Relaxed structures: Fm-3m TaN(100) on Pm-3m TiIr3(100)

8 cells of TaN(100) on 5 of TiIr3(100), with [010] along [012]; the film is strained by −2.1% and −2.1% in the plane and +1.3% along its normal. The learned potential PET-MAD placed the film on the substrate, for up to three pairs of terminations. DFT then relaxed up to 6 Å on each side of the interface, with the rest of the substrate held and the rest of the film rigid, and the same atoms of each slab alone.

The interface (45 Ir, 48 N, 48 Ta and 15 Ti atoms), relaxed in r2SCAN+rVV10:
156
Lattice="3.8408 7.6816 0 -7.6816 3.8408 0 0 0 38.4" pbc="T T F"
Ir -1.916 1.917 7.332
Ir -5.757 5.758 7.332
Ir -1.916 5.758 7.332
Ir 1.925 5.758 7.332
Ir -1.916 9.598 7.332
Ti -7.678 3.84 7.437
Ti -3.837 3.84 7.437
Ti 0.003 3.84 7.437
Ti -3.837 7.681 7.437
Ti 0.004 7.681 7.437
Ir 0.003 1.917 9.228
Ir -5.76 3.84 9.229
Ir -1.919 3.84 9.229
Ir -3.838 5.758 9.228
Ir 0.003 5.758 9.228
Ir -5.76 7.681 9.229
Ir -1.919 7.681 9.229
Ir 1.922 7.681 9.229
Ir -3.838 9.599 9.228
Ir 0.003 9.599 9.228
Ir -1.921 1.919 11.151
Ti -3.843 3.841 11.212
Ti -0.002 3.841 11.212
Ir -5.762 5.76 11.151
Ir -1.921 5.76 11.151
Ir 1.919 5.76 11.151
Ti -3.843 7.682 11.212
Ti -0.002 7.682 11.212
Ti 3.838 7.682 11.212
Ir -1.921 9.601 11.151
Ir -3.842 1.92 13.085
Ir -0.005 1.921 13.087
Ir -5.761 3.845 13.088
Ir -1.915 3.835 13.083
Ir 1.919 3.839 13.085
Ir -3.846 5.753 13.084
Ir 0.002 5.766 13.083
Ir -1.929 7.683 13.084
Ir 1.918 7.677 13.086
Ir -3.837 9.6 13.086
Ti -0.002 0.001 14.877
Ti -0.017 3.84 14.972
Ti -3.836 3.859 14.977
Ir -1.923 5.757 14.98
Ir 1.925 5.753 15.049
Ti -3.826 7.68 14.972
Ti -0.002 7.662 14.965
Ir -1.93 1.922 15.058
Ir -5.767 5.769 15.058
Ir -1.917 9.605 15.052
Ir -0.035 1.874 16.917
Ir -5.809 3.869 16.907
Ir -1.843 3.856 16.894
Ir -3.822 5.7 16.882
Ir -0.021 5.832 16.87
Ir 1.973 7.649 16.896
Ir -1.982 7.662 16.881
Ir -0.006 9.597 16.95
Ir -3.813 9.65 16.911
Ir 1.916 3.846 16.955
Ta -7.675 3.847 18.982
Ta -1.905 5.759 19.006
Ta -0.966 2.883 19.116
Ta -4.785 4.816 19.067
Ta 0.973 6.698 19.068
Ta -2.846 8.643 19.068
Ta -3.817 1.917 19.382
Ta -5.748 7.68 19.391
N -1.871 0.941 19.752
N -2.914 3.923 19.759
N -0.046 4.795 19.753
N -6.643 5.681 19.765
N 2.859 5.837 19.788
N -3.768 6.775 19.774
N -0.896 7.625 19.776
N -1.989 10.523 19.787
N -0.929 2.826 21.548
N -3.81 1.985 21.627
N 1.876 3.887 21.639
Ta -1.937 1.004 21.892
Ta 0.985 1.973 21.897
Ta -2.794 3.827 21.904
Ta -0.049 4.734 21.9
Ta -3.895 6.781 21.914
Ta -0.907 7.757 21.916
N -2.852 8.617 21.936
Ta -4.757 9.539 21.898
Ta -1.893 10.491 21.899
N -7.664 3.843 22.022
N -4.78 4.781 21.983
N -1.917 5.796 22
N 0.982 6.7 21.993
Ta -0.965 2.966 23.792
Ta 0.013 9.509 23.837
Ta -5.677 7.616 23.852
N -1.815 1.052 24.127
N 0.862 1.944 24.131
N -5.655 2.902 24.094
N -2.983 3.765 24.137
N 0.167 4.817 24.146
N 2.8 5.745 24.084
N -3.702 6.714 24.102
N -1.05 7.621 24.11
Ta -4.839 4.893 24.288
Ta -1.849 5.612 24.263
Ta 0.959 6.844 24.287
Ta -2.898 8.699 24.307
Ta -3.801 11.467 24.252
Ta -2.865 3.829 26.262
Ta 0.015 4.789 26.262
Ta -6.706 5.749 26.262
Ta -3.826 6.709 26.262
Ta -0.945 7.669 26.262
Ta 1.936 8.63 26.262
Ta -4.786 9.59 26.262
Ta -1.905 10.55 26.262
N -0.947 2.869 26.542
N -4.788 4.789 26.542
N -1.907 5.75 26.542
N 0.973 6.71 26.542
N -5.748 7.67 26.542
N -2.868 8.63 26.542
N 0.013 9.59 26.542
N -3.828 11.511 26.542
N -1.889 0.952 28.523
N -5.73 2.873 28.523
N -2.849 3.833 28.523
N 0.032 4.793 28.523
N -6.69 5.753 28.523
N -3.809 6.713 28.523
N -0.929 7.674 28.523
N -4.769 9.594 28.523
Ta -3.808 1.911 28.798
Ta -0.927 2.871 28.798
Ta -7.649 3.831 28.798
Ta -4.768 4.791 28.798
Ta -1.888 5.751 28.798
Ta 0.993 6.712 28.798
Ta -5.728 7.672 28.798
Ta -2.848 8.632 28.798
Ta -2.853 3.817 30.735
Ta 0.027 4.778 30.735
Ta -6.694 5.738 30.735
Ta -3.813 6.698 30.735
Ta -0.933 7.658 30.735
Ta 1.948 8.618 30.735
Ta -4.774 9.579 30.735
Ta -1.893 10.539 30.735
N -0.933 2.858 31.112
N -4.774 4.779 31.112
N -1.893 5.739 31.112
N 0.988 6.699 31.112
N -5.734 7.659 31.112
N -2.853 8.62 31.112
N 0.028 9.58 31.112
N -3.813 11.5 31.112

The strained slab of Fm-3m TaN(100) alone (48 N and 48 Ta atoms), relaxed in r2SCAN+rVV10:
96
Lattice="3.8408 7.6816 0 -7.6816 3.8408 0 0 0 25.6" pbc="T T F"
N -1.919 0.978 6.88
N 0.963 1.937 6.88
N -5.76 2.898 6.88
N -2.878 3.858 6.88
N 0.002 4.819 6.88
N 2.883 5.778 6.88
N -3.839 6.739 6.88
N -0.957 7.699 6.88
Ta 0.003 0.017 7.344
Ta -3.838 1.938 7.344
Ta -0.958 2.898 7.344
Ta 1.923 3.858 7.344
Ta -4.798 4.818 7.344
Ta -1.918 5.779 7.344
Ta 0.963 6.739 7.344
Ta -2.878 8.659 7.344
Ta -1.919 0.979 9.235
Ta 0.963 1.938 9.235
Ta -5.76 2.9 9.235
Ta -2.877 3.858 9.235
Ta 0.001 4.82 9.235
Ta 2.884 5.779 9.235
Ta -3.84 6.74 9.235
Ta -0.957 7.699 9.235
N 0 0.019 9.539
N -3.841 1.94 9.539
N -0.955 2.897 9.539
N 1.92 3.86 9.539
N -4.796 4.818 9.539
N -1.921 5.78 9.539
N 0.965 6.738 9.539
N -2.876 8.659 9.539
N -1.921 0.979 11.489
N 0.966 1.936 11.489
N -5.761 2.9 11.489
N -2.874 3.857 11.489
N 0 4.82 11.489
N 2.887 5.777 11.489
N -3.841 6.741 11.489
N -0.954 7.697 11.489
Ta 0 0.019 11.851
Ta -3.841 1.94 11.851
Ta -0.953 2.897 11.851
Ta 1.92 3.86 11.851
Ta -4.793 4.817 11.851
Ta -1.921 5.78 11.851
Ta 0.968 6.737 11.851
Ta -2.873 8.658 11.851
Ta -1.923 0.979 13.788
Ta 0.958 1.939 13.788
Ta -5.763 2.899 13.788
Ta -2.883 3.859 13.788
Ta -0.002 4.819 13.788
Ta 2.878 5.78 13.788
Ta -3.843 6.74 13.788
Ta -0.962 7.7 13.788
N -0.004 0.019 14.068
N -3.845 1.94 14.068
N -0.965 2.9 14.068
N 1.916 3.86 14.068
N -4.805 4.82 14.068
N -1.925 5.78 14.068
N 0.956 6.741 14.068
N -2.885 8.661 14.068
N -1.906 0.983 16.049
N -5.747 2.903 16.049
N -2.866 3.864 16.049
N 0.014 4.824 16.049
N -6.707 5.784 16.049
N -3.827 6.744 16.049
N -0.946 7.704 16.049
N -4.787 9.625 16.049
Ta -3.825 1.941 16.324
Ta -0.945 2.901 16.324
Ta -7.666 3.862 16.324
Ta -4.786 4.822 16.324
Ta -1.905 5.782 16.324
Ta 0.976 6.742 16.324
Ta -5.746 7.702 16.324
Ta -2.865 8.663 16.324
Ta -1.911 0.968 18.261
Ta -5.751 2.888 18.261
Ta -2.871 3.848 18.261
Ta 0.01 4.808 18.261
Ta -6.712 5.769 18.261
Ta -3.831 6.729 18.261
Ta -0.95 7.689 18.261
Ta -4.791 9.609 18.261
N -3.831 1.929 18.637
N -0.95 2.889 18.637
N -7.671 3.849 18.637
N -4.791 4.809 18.637
N -1.91 5.77 18.637
N 0.97 6.73 18.637
N -5.751 7.69 18.637
N -2.87 8.65 18.637

The interface (45 Ir, 48 N, 48 Ta and 15 Ti atoms), relaxed in r2SCAN+rVV10:
156
Lattice="3.8408 7.6816 0 -7.6816 3.8408 0 0 0 38.4" pbc="T T F"
Ir -3.838 1.923 7.242
Ir 0.002 1.923 7.242
Ir -5.755 3.839 7.242
Ir -1.914 3.839 7.242
Ir -3.838 5.763 7.242
Ir 0.002 5.763 7.242
Ir -5.755 7.68 7.242
Ir -1.914 7.68 7.242
Ir 1.927 7.68 7.242
Ir -3.838 9.604 7.242
Ir -1.92 1.919 9.047
Ir -5.761 5.76 9.047
Ir -1.92 5.76 9.047
Ir 1.921 5.76 9.047
Ir -1.92 9.601 9.047
Ti -7.679 3.843 9.068
Ti -3.838 3.843 9.068
Ti 0.002 3.843 9.068
Ti -3.838 7.684 9.068
Ti 0.002 7.684 9.068
Ir -3.839 1.92 10.992
Ir 0.002 1.92 10.992
Ir -5.761 3.841 10.992
Ir -1.92 3.841 10.992
Ir 1.921 3.841 10.992
Ir -3.839 5.761 10.992
Ir 0.002 5.761 10.992
Ir -1.92 7.682 10.992
Ir 1.921 7.682 10.992
Ir -3.839 9.602 10.992
Ir -1.9 1.927 12.899
Ti -7.68 3.841 12.883
Ti -3.84 3.845 12.874
Ti -0.002 3.84 12.873
Ir -5.753 5.742 12.899
Ir -1.919 5.761 12.897
Ir 1.915 5.78 12.9
Ti -3.836 7.683 12.874
Ti 0.002 7.678 12.874
Ir -1.938 9.595 12.899
Ir -3.839 1.92 14.792
Ir 1.92 3.841 14.792
Ir -1.902 3.852 14.839
Ir -3.83 5.744 14.838
Ir -0.01 5.778 14.84
Ir -1.936 7.672 14.839
Ir 0.019 1.911 14.879
Ir -5.771 3.823 14.879
Ir 1.932 7.699 14.879
Ir -3.856 9.613 14.879
Ti -3.806 3.786 16.591
Ti 0.052 3.876 16.596
Ti -3.892 7.651 16.59
Ti -0.031 7.732 16.595
Ti 0.001 0.002 16.655
Ir -1.908 2.002 16.775
Ir -5.678 5.753 16.777
Ir 1.841 5.77 16.775
Ir -1.926 9.519 16.778
Ir -1.924 5.762 16.863
Ta -0.978 2.782 18.995
Ta -4.868 4.818 18.991
Ta 1.051 6.676 18.994
Ta -5.748 7.667 18.963
Ta -2.837 8.701 18.993
Ta 0.012 9.591 18.964
N -2.865 3.723 19.688
N 0.113 4.786 19.682
Ta -1.908 5.744 19.687
N -3.932 6.703 19.688
N -0.95 7.77 19.684
N 0.968 1.987 19.774
N -5.665 2.869 19.773
N 1.85 8.622 19.773
N -4.783 9.502 19.772
Ta -3.825 11.503 19.881
Ta -5.803 2.902 21.847
Ta -2.839 3.898 21.77
Ta -0.058 4.824 21.767
Ta -6.731 5.689 21.845
Ta -3.765 6.668 21.767
Ta -0.974 7.594 21.766
Ta 1.981 8.588 21.845
Ta -4.763 9.646 21.845
N -0.951 2.872 21.946
N -4.78 4.789 21.935
N 0.964 6.701 21.933
N -2.864 8.618 21.946
N -1.911 5.749 22.045
N -5.749 7.665 22.067
N 0.013 9.584 22.068
N -3.83 11.511 22.119
N -2.869 3.829 24.008
N 0.009 4.791 24.006
N -3.822 6.705 24.008
N -0.956 7.66 24.006
N -6.716 5.741 24.053
N 1.942 8.627 24.053
N -4.789 9.589 24.052
N -1.909 10.547 24.053
Ta -0.95 2.878 24.286
Ta -4.779 4.792 24.284
Ta 0.964 6.708 24.283
Ta -5.75 7.664 24.337
Ta -2.866 8.618 24.288
Ta 0.014 9.582 24.337
Ta -1.909 5.743 24.402
Ta -3.827 11.503 24.417
Ta -2.871 3.826 26.286
Ta 0.01 4.786 26.286
Ta -6.712 5.746 26.286
Ta -3.831 6.706 26.286
Ta -0.95 7.667 26.286
Ta 1.93 8.627 26.286
Ta -4.791 9.587 26.286
Ta -1.911 10.547 26.286
N -0.953 2.866 26.566
N -4.793 4.787 26.566
N -1.913 5.747 26.566
N 0.968 6.707 26.566
N -5.754 7.667 26.566
N -2.873 8.627 26.566
N 0.008 9.588 26.566
N -3.833 11.508 26.566
N -1.894 0.95 28.547
N -5.735 2.87 28.547
N -2.854 3.83 28.547
N 0.026 4.79 28.547
N -6.695 5.751 28.547
N -3.815 6.711 28.547
N -0.934 7.671 28.547
N -4.775 9.591 28.547
Ta -3.814 1.908 28.822
Ta -0.933 2.868 28.822
Ta -7.654 3.828 28.822
Ta -4.774 4.788 28.822
Ta -1.893 5.749 28.822
Ta 0.987 6.709 28.822
Ta -5.734 7.669 28.822
Ta -2.853 8.629 28.822
Ta -2.859 3.815 30.759
Ta 0.022 4.775 30.759
Ta -6.7 5.735 30.759
Ta -3.819 6.695 30.759
Ta -0.938 7.655 30.759
Ta 1.942 8.616 30.759
Ta -4.779 9.576 30.759
Ta -1.899 10.536 30.759
N -0.938 2.856 31.136
N -4.779 4.776 31.136
N -1.898 5.736 31.136
N 0.982 6.696 31.136
N -5.739 7.657 31.136
N -2.859 8.617 31.136
N 0.022 9.577 31.136
N -3.819 11.497 31.136
